Relaxed structures: GaSb/AlAs0.3125Sb0.6875 on GaAs0.1875Sb0.8125(110)

Each layer is strained to the substrate's lattice, and an alloy is one quasirandom cell.

Bulk AlAs0.3125Sb0.6875, strained in its (110) plane (16 Al, 5 As and 11 Sb atoms), relaxed in r2SCAN+rVV10:
32
Lattice="8.5178 0 0 0 12.046 0 0 0 8.4873" pbc="T T T"
Al 4.272 0.024 1.065
As 2.132 4.528 1.108
As 6.389 4.518 1.095
Al 8.513 5.848 1.074
Sb 2.121 10.537 1.1
Sb 6.397 10.541 1.102
Al 8.502 0.1 1.183
Al 4.27 5.912 1.168
Al 2.027 3.02 3.086
Sb 4.271 1.6 3.166
As 8.494 1.607 3.162
Al 6.477 3.099 3.172
As 4.281 7.426 3.161
Sb 8.506 7.455 3.166
Al 2.244 8.885 3.182
Al 6.282 8.908 3.166
Al 0.001 0.123 5.176
Al 4.362 5.988 5.19
Al 4.257 0.051 5.3
Sb 2.132 4.519 5.278
As 6.381 4.508 5.267
Al 8.408 5.926 5.299
Sb 2.122 10.541 5.262
Sb 6.396 10.545 5.261
Sb 4.279 1.597 7.444
Sb 8.501 1.588 7.44
Al 6.381 3.205 7.432
Sb 4.277 7.442 7.439
Sb 8.502 7.44 7.448
Al 2.118 9.004 7.423
Al 6.403 9.031 7.438
Al 2.139 3.129 7.543

A superlattice of the two layers (32 Al, 10 As, 32 Ga and 54 Sb atoms), relaxed in r2SCAN:
128
Lattice="8.5178 0 0 0 12.046 0 0 0 34.399" pbc="T T T"
Ga 4.266 0.039 1.14
Ga 8.51 0.045 1.079
Sb 2.129 4.527 1.126
Sb 6.388 4.521 1.066
Ga 4.263 6.056 1.094
Sb 2.129 10.554 1.1
Sb 6.389 10.555 1.149
Ga 8.513 6.047 1.158
Sb 0.003 1.521 3.271
Sb 4.255 1.52 3.31
Ga 2.131 3.05 3.307
Ga 6.386 3.042 3.262
Sb 0.003 7.548 3.313
Sb 4.257 7.546 3.275
Ga 2.129 9.081 3.29
Ga 6.39 9.068 3.319
Ga 0 0.041 5.462
Ga 4.259 0.036 5.483
Sb 2.13 4.531 5.485
Sb 6.388 4.528 5.452
Ga 0 6.054 5.477
Ga 4.259 6.059 5.458
Sb 2.13 10.556 5.474
Sb 6.388 10.557 5.487
Sb 0 1.525 7.65
Ga 6.388 3.054 7.649
Sb 4.26 7.534 7.65
Ga 2.129 9.063 7.647
Sb 4.259 1.527 7.651
Ga 2.13 3.051 7.667
Sb 8.517 7.536 7.651
Ga 6.389 9.063 7.655
Ga 0 0.038 9.833
Ga 4.26 0.032 9.816
Sb 6.388 4.523 9.849
Ga -0.001 6.052 9.824
Ga 4.26 6.057 9.841
Sb 2.129 10.555 9.822
Sb 6.389 10.556 9.823
Sb 2.13 4.526 9.853
Sb -0.001 1.506 12.031
Sb 4.26 1.505 11.996
Ga 2.131 3.031 12.033
Ga 6.386 3.034 12.04
Sb 4.26 7.551 12.019
Sb 8.517 7.552 11.985
Ga 2.128 9.08 12.005
Ga 6.39 9.081 12.002
Ga 0 6.046 14.133
Ga -0.001 0.049 14.238
Ga 4.26 0.044 14.182
Sb 2.13 4.528 14.203
Sb 6.388 4.525 14.226
Ga 4.259 6.055 14.192
Sb 2.129 10.549 14.2
Sb 6.389 10.548 14.193
Sb 4.255 1.567 16.339
Sb 0.003 7.458 16.333
Ga 2.119 9.014 16.346
Ga 6.399 9.002 16.327
Sb 0.004 1.56 16.429
Ga 2.133 3.114 16.441
Sb 4.256 7.471 16.413
Ga 6.385 3.105 16.475
Al 8.517 5.83 18.444
Al 4.263 12.036 18.449
As 2.13 4.505 18.5
As 6.39 4.507 18.546
Sb 2.12 10.507 18.516
Sb 6.396 10.513 18.473
Al 8.509 0.061 18.629
Al 4.264 5.888 18.585
Al 2.028 2.998 20.477
Sb 8.504 7.429 20.548
Al 6.28 8.886 20.549
Sb 4.274 1.577 20.55
As 8.493 1.589 20.585
Al 6.477 3.083 20.6
As 4.284 7.4 20.576
Al 2.247 8.849 20.586
Al 0.002 0.098 22.582
Al 4.363 5.965 22.6
Sb 6.396 10.523 22.648
Al 4.257 0.029 22.69
Sb 2.132 4.498 22.668
As 6.381 4.49 22.683
Al 8.408 5.906 22.691
Sb 2.123 10.519 22.656
Sb 4.279 1.57 24.841
Sb 8.502 1.561 24.836
Al 6.383 3.176 24.829
Sb 4.277 7.431 24.835
Sb 8.502 7.423 24.844
Al 2.116 8.988 24.821
Al 6.403 9.015 24.832
Al 2.138 3.103 24.928
Al 4.272 0.003 26.96
As 2.132 4.509 26.97
As 6.389 4.502 26.959
Al 8.514 5.83 26.96
Al 4.27 5.891 27.036
Sb 2.122 10.513 26.989
Sb 6.398 10.517 26.993
Al 8.504 0.076 27.059
Al 2.028 3.011 28.948
As 8.497 1.596 29.02
Al 6.477 3.083 29.02
As 4.28 7.395 29.031
Sb 4.27 1.586 29.064
Sb 8.509 7.421 29.07
Al 2.246 8.852 29.064
Al 6.282 8.872 29.053
Al 0 0.081 31.003
Sb 2.131 4.503 31.143
As 6.384 4.496 31.098
Al 4.363 5.971 31.066
Sb 2.121 10.519 31.129
Sb 6.398 10.52 31.137
Al 4.258 0.011 31.188
Al 8.408 5.915 31.229
Al 6.384 3.117 33.183
Sb 8.493 1.511 33.259
Al 2.132 3.02 33.334
Sb 4.281 7.495 33.268
Al 2.122 9.028 33.321
Sb 4.286 1.517 33.359
Sb 8.496 7.489 33.364
Al 6.395 9.071 33.36
